Relaxed structures from a DFT study of a free-standing (011) film of 8 cation layers cut from polar orthorhombic (Pca21) Hf0.5Zr0.5O2; polar axis c, Hf and Zr in alternate planes, with 2 × (F⁻ added on the positive face and O replaced by F on the negative face) per 37 Å² cell, faces named by its polarization as cut

They can include metastable forms, forms that only their symmetry keeps from distorting, and reference structures, such as a clean host or a free molecule. Many lattices were held, and may come from another functional. Learned potentials proposed many of the starting structures, and made any amorphous part.

A film (4 F, 8 Hf, 30 O and 8 Zr atoms), relaxed in r2SCAN+rVV10:
50
Lattice="5.2481 0 0 0.0182 7.1418 0 0 0 27.7" pbc="T T F"
F 4.751 5.44 6.983
O 3.949 1.624 7.412
F 1.834 6.266 7.51
O 1.157 1.955 7.8
Hf 0.038 0.19 7.919
Zr 4.904 3.418 7.913
O 3.041 3.815 8.563
Hf 2.651 1.751 9.273
O 0.538 4.5 9.301
O 3.809 7.004 9.272
Zr 2.376 5.46 9.594
O 1.146 0.18 9.655
O 4.555 2.251 10.006
O 1.916 2.66 10.906
O 3.849 5.134 11.024
Hf 0.128 3.643 11.287
Zr 4.98 7.009 11.292
O 1.294 5.497 11.428
O 3.084 0.344 11.881
O 0.471 1.069 12.679
O 3.904 3.367 12.761
Zr 2.391 1.858 13.02
Hf 2.757 5.249 12.967
O 1.227 3.723 13.137
O 4.659 5.912 13.386
O 2.038 6.563 14.316
O 3.846 1.613 14.56
Hf 0.12 0.086 14.73
Zr 5.018 3.479 14.68
O 1.276 1.968 14.936
O 3.101 4.265 15.018
O 0.475 4.99 15.817
O 3.923 6.979 16.27
Hf 2.746 1.691 16.41
Zr 2.353 5.471 16.407
O 1.212 0.203 16.674
O 4.538 2.674 16.791
O 1.933 3.082 17.695
O 3.782 5.156 18.042
Zr 5.004 7.018 18.106
O 3.151 0.833 18.397
Hf 0.03 3.584 18.42
O 1.181 5.472 18.424
O 0.413 1.52 19.134
Zr 2.276 1.919 19.786
Hf 2.672 5.145 19.779
O 3.784 3.378 19.894
F 4.458 6.207 20.184
O 1.329 3.713 20.286
F 2.132 7.037 20.717

A film (4 F, 8 Hf, 30 O and 8 Zr atoms), relaxed in r2SCAN+rVV10:
50
Lattice="5.2481 0 0 0.0182 7.1418 0 0 0 29.3" pbc="T T F"
F 4.848 4.079 6.996
F 0.283 6.914 7.433
Zr 5.168 3.663 8.801
O 4.063 1.857 8.916
O 1.311 2.158 9.053
Hf 0.172 0.392 9.228
O 0.861 5.381 9.59
O 3.543 4.08 9.977
Hf 2.804 2.01 10.522
O 3.858 7.049 10.555
O 1.356 0.429 10.996
Zr 2.39 5.493 10.965
O 1.669 3.369 11.621
O 4.397 2.116 11.918
O 3.949 5.27 12.49
Zr 4.968 0.096 12.562
Hf 0.046 3.758 12.827
O 1.229 5.629 12.754
O 3.186 0.242 13.638
O 0.594 0.945 14.142
O 3.784 3.423 14.271
Hf 2.756 5.348 14.367
O 1.229 3.704 14.505
Zr 2.431 1.859 14.668
O 4.582 5.61 15.296
O 1.961 6.305 15.919
O 3.908 1.592 16.065
Hf 0.114 0.066 16.3
Zr 4.993 3.547 16.271
O 1.29 1.949 16.412
O 3.063 3.898 16.906
O 0.496 4.742 17.656
O 3.922 6.965 17.786
Hf 2.778 1.761 17.981
Zr 2.384 5.437 18.027
O 1.217 0.197 18.15
O 4.651 2.456 18.434
O 2.005 3.052 19.357
O 3.832 5.178 19.601
Zr 5.031 7.106 19.656
O 3.131 0.795 19.94
Hf 0.083 3.626 19.954
O 1.254 5.548 19.986
O 0.439 1.536 20.752
Zr 2.326 1.969 21.334
O 3.838 3.423 21.444
Hf 2.724 5.202 21.351
F 4.525 6.253 21.717
O 1.368 3.767 21.828
F 2.208 7.075 22.304

A film (4 F, 8 Hf, 30 O and 8 Zr atoms), relaxed in r2SCAN+rVV10:
50
Lattice="5.2481 0 0 0.0182 7.1418 0 0 0 27.8" pbc="T T F"
F 4.749 5.423 7.001
O 3.946 1.609 7.435
F 1.83 6.249 7.529
O 1.155 1.94 7.822
Hf 0.035 0.174 7.939
Zr 4.901 3.403 7.933
O 3.039 3.798 8.587
Hf 2.648 1.735 9.297
O 0.534 4.483 9.323
O 3.806 6.987 9.29
Zr 2.372 5.444 9.615
O 1.143 0.165 9.675
O 4.552 2.231 10.031
O 1.914 2.649 10.93
O 3.845 5.12 11.046
Hf 0.123 3.627 11.309
Zr 4.976 7 11.311
O 1.287 5.484 11.448
O 3.076 0.334 11.893
O 0.46 1.069 12.695
O 3.9 3.355 12.787
Zr 2.383 1.842 13.04
Hf 2.751 5.245 12.985
O 1.224 3.715 13.161
O 4.654 5.913 13.397
O 2.034 6.572 14.324
O 3.837 1.607 14.593
Zr 5.015 3.475 14.696
Hf 0.115 0.066 14.76
O 1.262 1.957 14.955
O 3.101 4.273 15.026
O 0.454 5.028 15.817
O 3.911 6.981 16.318
Hf 2.735 1.711 16.424
Zr 2.342 5.432 16.444
O 1.225 0.2 16.712
O 4.536 2.691 16.809
O 1.924 3.225 17.568
O 3.799 5.171 18.091
Zr 5.004 7.034 18.121
O 3.168 0.918 18.442
Hf 0.056 3.589 18.427
O 1.18 5.504 18.495
O 0.484 1.547 19.118
Hf 2.693 5.136 19.812
Zr 2.3 1.891 19.897
O 3.798 3.37 19.925
F 4.438 6.256 20.231
O 1.35 3.694 20.31
F 2.131 7.043 20.799
